Relaxed structures from a DFT study of Y in place of Hf paired with a vacancy of O at the 180° domain wall on (100) in polar orthorhombic (Pca21) HfO2

They can include metastable forms and reference structures, such as a clean host or a free molecule. Learned potentials proposed many of the starting structures, and made any amorphous part.

The defect with the wall at one place (Hf63O127Y, charge +1), relaxed in r2SCAN+rVV10:
191
Lattice="5.0433 5.0175 0 -5.0433 5.0175 0 -0.0796 -0.0986 41.7542" pbc="T T T"
Hf 0.088 4.927 0.157
Hf 0.088 9.945 0.157
O -2.8 5.775 0.608
O 2.243 5.775 0.608
O -1.254 3.401 1.256
O -1.254 8.419 1.256
O 1.266 3.592 1.362
O 1.266 8.61 1.362
O -0.485 0.782 1.946
O -0.485 5.799 1.946
Hf -2.418 4.885 2.42
Hf 2.625 4.885 2.42
Hf 0.052 2.563 2.759
Hf 0.052 7.58 2.759
O -3.1 6.619 3.244
O 1.943 6.619 3.244
O -1.188 3.937 3.849
O 3.855 3.937 3.849
O -3.716 3.924 3.98
O 1.328 3.924 3.98
O -0.613 1.584 4.529
O -0.613 6.602 4.529
Hf -2.459 2.556 5.018
Hf -2.458 7.574 5.018
Hf 0.062 4.884 5.365
Hf 0.062 9.902 5.365
O -3.144 5.869 5.889
O 1.9 5.868 5.888
O -1.205 3.518 6.442
O -1.205 8.535 6.442
O 1.318 3.518 6.598
O 1.318 8.535 6.598
O -0.628 0.847 7.144
O -0.628 5.865 7.144
Hf -2.467 4.894 7.629
Hf 2.576 4.894 7.63
Hf 0.048 2.562 7.972
Hf 0.048 7.579 7.972
O -3.161 6.594 8.513
O 1.884 6.596 8.512
O -1.216 3.928 9.053
O 3.828 3.927 9.051
O -3.737 3.934 9.213
O 1.306 3.933 9.214
O -0.643 1.585 9.76
O -0.643 6.6 9.76
Hf -2.479 2.557 10.24
Hf 2.564 2.557 10.24
Hf 0.037 4.889 10.583
Hf 0.038 9.909 10.581
O -3.174 5.879 11.137
O 1.869 5.874 11.129
O -1.226 3.529 11.667
O -1.226 8.549 11.66
O 1.295 3.513 11.831
O 1.295 8.536 11.825
O -0.652 0.855 12.383
O -0.654 5.875 12.382
Hf 2.552 4.899 12.849
Hf -2.49 4.896 12.852
Hf 0.029 2.564 13.2
Hf 0.03 7.59 13.188
O 1.862 6.604 13.742
O -3.185 6.587 13.772
O -1.235 3.922 14.276
O 3.809 3.924 14.265
O 1.281 3.949 14.432
O -3.757 3.955 14.436
O -0.655 1.59 15.037
O -0.658 6.601 15.017
Hf -2.504 2.551 15.459
Hf 2.559 2.576 15.458
Hf 0.022 4.896 15.799
Hf 0.035 9.904 15.823
O 1.821 5.872 16.359
O -3.196 5.928 16.466
O -1.215 8.567 16.848
O -1.247 3.561 16.885
O 1.301 3.507 16.997
O 1.312 8.534 16.979
O -0.586 0.802 17.757
O -0.705 5.818 17.767
Hf -2.549 4.87 18.106
Hf 2.571 4.873 18.099
Hf 0.068 2.638 18.32
Hf 0.16 7.524 18.394
O 2.12 6.664 18.824
O -3.469 6.522 19.252
O -1.324 8.642 19.429
O -3.756 3.973 19.502
O -1.241 3.574 19.618
O 1.222 4.075 19.554
O 0.184 6.736 20.336
Hf 2.301 7.543 20.748
Hf 2.541 2.604 20.776
Y -0.032 9.898 20.989
Hf -0.108 4.863 21.052
O -2.045 5.755 21.413
O 3.008 5.814 21.393
O 1.183 3.433 22.043
O -1.334 3.514 22.242
O 1.199 8.443 22.201
O -1.332 8.535 22.267
O 0.657 0.909 22.753
O 0.567 5.789 22.791
Hf -2.612 4.858 23.327
Hf 2.432 4.869 23.314
Hf -0.083 2.542 23.666
Hf -0.072 7.548 23.689
O -1.912 6.572 24.132
O 3.116 6.571 24.113
O -3.868 3.935 24.725
O 1.186 3.912 24.681
O -1.346 3.896 24.869
O 3.7 3.899 24.858
O 0.592 1.565 25.398
O 0.618 6.571 25.395
Hf -2.603 2.546 25.945
Hf 2.434 2.538 25.931
Hf -0.089 4.872 26.279
Hf -0.087 9.892 26.282
O -1.922 5.85 26.762
O 3.119 5.851 26.76
O 1.171 3.5 27.303
O 1.173 8.511 27.318
O -1.35 3.507 27.478
O -1.352 8.523 27.473
O 0.599 0.836 28.011
O 0.593 5.852 28.009
Hf 2.428 4.871 28.546
Hf -2.613 4.871 28.551
Hf -0.095 2.537 28.889
Hf -0.096 7.556 28.889
O -1.932 6.581 29.383
O 3.111 6.581 29.381
O -3.882 3.915 29.927
O 1.162 3.913 29.923
O -1.36 3.909 30.089
O 3.683 3.91 30.087
O 0.587 1.561 30.627
O 0.588 6.578 30.626
Hf -2.623 2.545 31.159
Hf 2.42 2.545 31.158
Hf -0.105 4.877 31.499
Hf -0.105 9.894 31.499
O -1.941 5.853 31.998
O 3.102 5.853 31.998
O 1.153 3.505 32.54
O 1.153 8.522 32.541
O -1.369 3.506 32.701
O -1.369 8.524 32.701
O 0.576 0.839 33.245
O 0.576 5.857 33.245
Hf -2.631 4.876 33.767
Hf 2.412 4.876 33.767
Hf -0.115 2.544 34.109
Hf -0.115 7.561 34.109
O -1.953 6.588 34.613
O 3.09 6.588 34.613
O -3.899 3.917 35.156
O 1.144 3.917 35.155
O -1.377 3.92 35.311
O 3.666 3.92 35.31
O 0.562 1.569 35.868
O 0.562 6.587 35.868
Hf -2.643 2.551 36.374
Hf 2.4 2.551 36.373
Hf -0.121 4.878 36.72
Hf -0.121 9.896 36.72
O -1.965 5.853 37.226
O 3.078 5.853 37.226
O 1.136 3.513 37.774
O 1.136 8.531 37.774
O -1.392 3.498 37.903
O -1.392 8.515 37.903
O 0.522 0.816 38.511
O 0.522 5.833 38.511
Hf -2.631 4.874 38.978
Hf 2.412 4.874 38.978
Hf -0.159 2.551 39.318
Hf -0.159 7.569 39.318
O -2.09 6.652 39.809
O 2.953 6.652 39.809
O -3.846 3.847 40.39
O 1.197 3.847 40.39
O -1.327 4.033 40.497
O 3.716 4.033 40.497
O 0.229 1.664 41.145
O 0.229 6.682 41.145
Hf -2.667 2.512 41.58
Hf 2.376 2.512 41.58

The defect with the wall at one place (Hf63O127Y, charge +1), relaxed in r2SCAN+rVV10:
191
Lattice="5.0433 5.0175 0 -5.0433 5.0175 0 -0.0796 -0.0986 41.7542" pbc="T T T"
Hf -4.943 4.931 0.155
Hf 0.1 4.931 0.155
O -2.786 5.78 0.606
O 2.258 5.78 0.606
O -1.238 3.406 1.254
O -1.238 8.424 1.254
O 1.282 3.598 1.359
O 1.282 8.615 1.359
O -0.467 0.787 1.944
O -0.467 5.805 1.944
Hf -2.399 4.89 2.418
Hf 2.644 4.89 2.418
Hf 0.073 2.567 2.757
Hf 0.073 7.585 2.756
O -3.078 6.624 3.241
O 1.965 6.625 3.241
O -1.164 3.942 3.846
O 3.879 3.942 3.846
O -3.691 3.929 3.974
O 1.352 3.929 3.974
O -0.587 1.589 4.526
O -0.587 6.607 4.526
Hf -2.431 2.561 5.014
Hf -2.431 7.579 5.014
Hf 0.092 4.89 5.36
Hf 0.091 9.907 5.361
O -3.112 5.872 5.884
O 1.931 5.872 5.884
O -1.172 3.521 6.436
O -1.172 8.539 6.437
O 1.351 3.522 6.591
O 1.351 8.54 6.591
O -0.593 0.851 7.139
O -0.593 5.869 7.139
Hf -2.431 4.897 7.624
Hf 2.613 4.896 7.624
Hf 0.086 2.565 7.965
Hf 0.086 7.582 7.966
O -3.121 6.598 8.507
O 1.924 6.6 8.505
O -1.173 3.932 9.044
O 3.87 3.933 9.045
O -3.694 3.937 9.206
O 1.349 3.937 9.204
O -0.599 1.588 9.752
O -0.599 6.604 9.752
Hf -2.434 2.561 10.233
Hf -2.435 7.579 10.233
Hf -4.958 4.897 10.574
Hf 0.084 4.893 10.574
O -3.125 5.881 11.127
O 1.917 5.878 11.123
O -1.174 3.53 11.655
O -1.175 8.551 11.655
O 1.347 3.517 11.819
O 1.349 8.542 11.819
O -0.601 0.857 12.373
O -0.603 5.879 12.367
Hf -2.434 4.897 12.842
Hf 2.605 4.901 12.843
Hf 0.083 2.565 13.189
Hf 0.084 7.593 13.177
O 1.915 6.605 13.737
O -3.131 6.587 13.757
O -1.176 3.925 14.258
O 3.868 3.932 14.266
O 1.348 3.944 14.418
O -3.703 3.951 14.444
O -0.594 1.584 15.021
O -0.609 6.609 14.977
Hf -2.426 7.583 15.441
Hf -2.442 2.558 15.459
Hf -4.953 4.883 15.821
Hf 0.082 4.915 15.773
O -3.155 5.915 16.442
O 1.901 5.894 16.36
O -1.17 3.548 16.848
O -1.157 8.548 16.866
O 1.379 3.543 16.977
O 1.363 8.534 17.035
O -0.622 5.824 17.63
O -0.619 0.857 17.734
Hf -2.447 4.851 18.108
Hf 2.6 4.902 18.104
Hf 0.183 2.616 18.266
Hf 0.096 7.553 18.419
O 1.937 6.568 19
O -3.323 6.489 19.088
O 3.828 3.837 19.45
O -1.144 3.575 19.544
O -3.688 3.89 19.586
O 1.332 3.91 19.602
O -0.584 6.532 20.199
Hf -2.617 2.626 20.799
Hf -2.401 7.571 20.755
Hf 0.102 4.827 21.07
Y -4.972 4.92 21.066
O 2.085 5.778 21.482
O -2.955 5.826 21.595
O -1.205 3.469 22.086
O 1.317 3.463 22.222
O -1.225 8.481 22.191
O 1.286 8.493 22.25
O -0.541 0.871 22.94
O -0.39 5.736 22.89
Hf -2.42 4.887 23.366
Hf 2.589 4.896 23.373
Hf 0.133 2.588 23.714
Hf 0.054 7.566 23.708
O -2.683 6.73 24.081
O 2.149 6.728 24.055
O -1.28 3.758 24.798
O 3.759 3.843 24.82
O -3.812 4.124 24.784
O 1.244 4.125 24.819
O 0.327 1.707 25.54
O 0.177 6.734 25.567
Hf 2.405 2.567 25.982
Hf 2.341 7.582 25.956
Hf -0.126 4.875 26.313
Hf 4.937 4.903 26.292
O -2.081 5.786 26.709
O 2.985 5.823 26.682
O 1.152 3.48 27.372
O 1.142 8.501 27.36
O -1.379 3.519 27.466
O -1.372 8.556 27.477
O 0.53 5.83 28.043
O 0.518 0.81 28.056
Hf -2.654 4.871 28.56
Hf 2.394 4.876 28.556
Hf -0.124 2.55 28.899
Hf -0.126 7.568 28.901
O -1.98 6.601 29.359
O 3.06 6.603 29.36
O -3.908 3.924 29.949
O 1.14 3.931 29.949
O -1.384 3.918 30.088
O 3.659 3.917 30.09
O 0.552 1.578 30.64
O 0.551 6.593 30.637
Hf -2.648 2.552 31.163
Hf 2.396 2.553 31.163
Hf -0.123 4.881 31.506
Hf 4.919 4.883 31.506
O -1.967 5.856 31.991
O 3.076 5.856 31.992
O 1.138 3.508 32.552
O 1.137 8.526 32.551
O -1.384 3.511 32.702
O -1.384 8.529 32.702
O 0.557 0.842 33.25
O 0.557 5.86 33.249
Hf -2.645 4.882 33.77
Hf 2.399 4.882 33.77
Hf -0.125 2.551 34.113
Hf -0.125 7.569 34.113
O -1.965 6.595 34.61
O 3.078 6.595 34.61
O -3.907 3.924 35.16
O 1.136 3.924 35.161
O -1.384 3.927 35.311
O 3.659 3.927 35.311
O 0.555 1.577 35.869
O 0.555 6.594 35.869
Hf -2.647 2.556 36.375
Hf 2.396 2.556 36.375
Hf -0.123 4.883 36.721
Hf 4.92 4.883 36.721
O -1.967 5.858 37.224
O 3.076 5.858 37.224
O 1.137 3.518 37.776
O 1.137 8.536 37.775
O -1.391 3.503 37.902
O -1.391 8.52 37.903
O 0.525 0.821 38.51
O 0.524 5.838 38.51
Hf -2.628 4.88 38.979
Hf 2.416 4.88 38.979
Hf -0.154 2.557 39.318
Hf -0.153 7.574 39.318
O -2.083 6.656 39.806
O 2.96 6.656 39.806
O -3.838 3.851 40.389
O 1.206 3.851 40.389
O -1.318 4.038 40.496
O 3.725 4.038 40.496
O 0.238 1.668 41.143
O 0.238 6.686 41.143
Hf -2.655 2.517 41.58
Hf 2.389 2.517 41.58

The defect with the wall at one place (Hf63O127Y, charge +1), relaxed in r2SCAN+rVV10:
191
Lattice="5.0433 5.0175 0 -5.0433 5.0175 0 -0.0796 -0.0986 41.7542" pbc="T T T"
Hf -4.943 4.933 0.155
Hf 0.1 4.933 0.155
O -2.786 5.782 0.606
O 2.258 5.782 0.606
O -1.237 3.407 1.253
O -1.237 8.425 1.253
O 1.283 3.599 1.359
O 1.283 8.616 1.359
O -0.466 0.788 1.944
O -0.467 5.806 1.944
Hf -2.397 4.89 2.418
Hf 2.646 4.89 2.418
Hf 0.075 2.567 2.757
Hf 0.075 7.585 2.757
O -3.077 6.624 3.241
O 1.967 6.624 3.241
O -1.162 3.942 3.845
O 3.882 3.942 3.846
O -3.688 3.928 3.975
O 1.355 3.928 3.974
O -0.584 1.588 4.526
O -0.584 6.605 4.526
Hf -2.428 2.56 5.015
Hf -2.428 7.578 5.015
Hf 0.095 4.889 5.361
Hf 0.095 9.906 5.361
O -3.109 5.871 5.885
O 1.935 5.87 5.885
O -1.167 3.519 6.437
O -1.168 8.537 6.437
O 1.355 3.52 6.591
O 1.355 8.538 6.592
O -0.589 0.849 7.14
O -0.589 5.867 7.139
Hf -2.426 4.894 7.625
Hf 2.618 4.893 7.625
Hf 0.092 2.562 7.966
Hf 0.091 7.579 7.968
O -3.116 6.595 8.508
O 1.929 6.596 8.507
O -1.168 3.928 9.045
O 3.876 3.929 9.046
O -3.688 3.933 9.208
O 1.355 3.933 9.206
O -0.593 1.584 9.754
O -0.593 6.6 9.753
Hf -2.427 2.557 10.234
Hf -2.428 7.575 10.235
Hf -4.952 4.893 10.575
Hf 0.091 4.889 10.576
O -3.119 5.877 11.129
O 1.924 5.874 11.125
O -1.167 3.526 11.656
O -1.168 8.546 11.657
O 1.353 3.512 11.822
O 1.356 8.538 11.822
O -0.595 0.852 12.374
O -0.597 5.875 12.368
Hf -2.426 4.891 12.844
Hf 2.612 4.895 12.845
Hf 0.091 2.558 13.191
Hf 0.092 7.588 13.18
O 1.922 6.598 13.74
O -3.124 6.58 13.76
O -1.168 3.918 14.258
O 3.875 3.926 14.27
O -3.695 3.944 14.45
O 1.356 3.936 14.421
O -0.586 1.576 15.022
O -0.603 6.601 14.978
Hf -2.418 7.575 15.444
Hf -2.434 2.551 15.463
Hf -4.945 4.876 15.828
Hf 0.089 4.908 15.774
O -3.146 5.907 16.448
O 1.906 5.889 16.365
O -1.162 3.542 16.848
O -1.148 8.536 16.872
O 1.386 3.535 16.982
O 1.373 8.528 17.046
O -0.613 5.816 17.626
O -0.617 0.851 17.729
Hf -2.434 4.843 18.116
Hf 2.605 4.894 18.107
Hf 0.187 2.607 18.269
Hf 0.102 7.542 18.425
O 1.945 6.549 19.019
O -3.332 6.471 19.096
O -1.14 3.56 19.544
O 3.836 3.839 19.456
O -3.671 3.867 19.6
O 1.334 3.902 19.613
O -0.616 6.513 20.175
Hf -2.605 2.615 20.817
Hf -2.41 7.569 20.757
Hf 0.094 4.834 21.083
Y -4.955 4.9 21.062
O 1.992 5.803 21.524
O -2.984 5.854 21.619
O -1.199 3.472 22.09
O -1.213 8.447 22.198
O 1.317 3.486 22.25
O 1.315 8.515 22.285
O -0.664 0.919 22.824
O -0.496 5.786 22.863
Hf -2.418 4.892 23.382
Hf 2.598 4.863 23.373
Hf 0.087 2.552 23.728
Hf 0.065 7.552 23.738
O -3.081 6.62 24.179
O 1.947 6.613 24.169
O -1.183 3.897 24.75
O 3.855 3.922 24.767
O -3.714 3.939 24.852
O 1.335 3.941 24.868
O -0.488 1.618 25.527
O -0.512 6.63 25.528
Hf -2.45 2.537 25.97
Hf -2.454 7.564 25.989
Hf -4.924 4.86 26.307
Hf 0.118 4.859 26.311
O -2.825 5.714 26.674
O 2.222 5.714 26.675
O 1.233 3.304 27.426
O -1.286 3.638 27.413
O 1.235 8.318 27.417
O -1.286 8.656 27.421
O 0.237 0.701 28.166
O 0.239 5.72 28.163
Hf -2.675 4.866 28.575
Hf 2.37 4.868 28.579
Hf -0.126 2.543 28.909
Hf -0.123 7.562 28.907
O -2.08 6.647 29.305
O 2.963 6.649 29.307
O -3.901 3.954 29.977
O 1.142 3.955 29.978
O -1.382 3.907 30.083
O 3.662 3.906 30.084
O 0.515 1.609 30.663
O 0.515 6.626 30.663
Hf -2.659 2.563 31.165
Hf 2.385 2.562 31.164
Hf -0.13 4.885 31.506
Hf 4.913 4.885 31.506
O -1.988 5.852 31.971
O 3.055 5.852 31.971
O 1.133 3.51 32.561
O 1.133 8.528 32.561
O -1.389 3.518 32.7
O -1.389 8.536 32.7
O 0.544 0.842 33.253
O 0.544 5.859 33.253
Hf -2.651 4.887 33.768
Hf 2.392 4.886 33.768
Hf -0.129 2.557 34.113
Hf -0.129 7.575 34.113
O -1.974 6.602 34.603
O 3.069 6.602 34.603
O -3.909 3.931 35.163
O 1.134 3.931 35.163
O -1.388 3.932 35.309
O 3.656 3.932 35.309
O 0.549 1.583 35.87
O 0.549 6.601 35.869
Hf -2.651 2.56 36.374
Hf 2.393 2.56 36.374
Hf -0.126 4.887 36.721
Hf 4.918 4.887 36.721
O -1.971 5.862 37.222
O 3.072 5.862 37.222
O 1.135 3.521 37.776
O 1.135 8.539 37.776
O -1.392 3.506 37.901
O -1.392 8.524 37.901
O 0.522 0.823 38.51
O 0.522 5.841 38.51
Hf -2.629 4.883 38.978
Hf 2.414 4.883 38.978
Hf -0.155 2.56 39.317
Hf -0.155 7.577 39.317
O -2.084 6.659 39.805
O 2.959 6.659 39.805
O -3.838 3.853 40.389
O 1.205 3.853 40.389
O -1.319 4.041 40.495
O 3.725 4.041 40.495
O 0.238 1.67 41.142
O 0.238 6.687 41.142
Hf -2.654 2.518 41.579
Hf 2.389 2.518 41.579
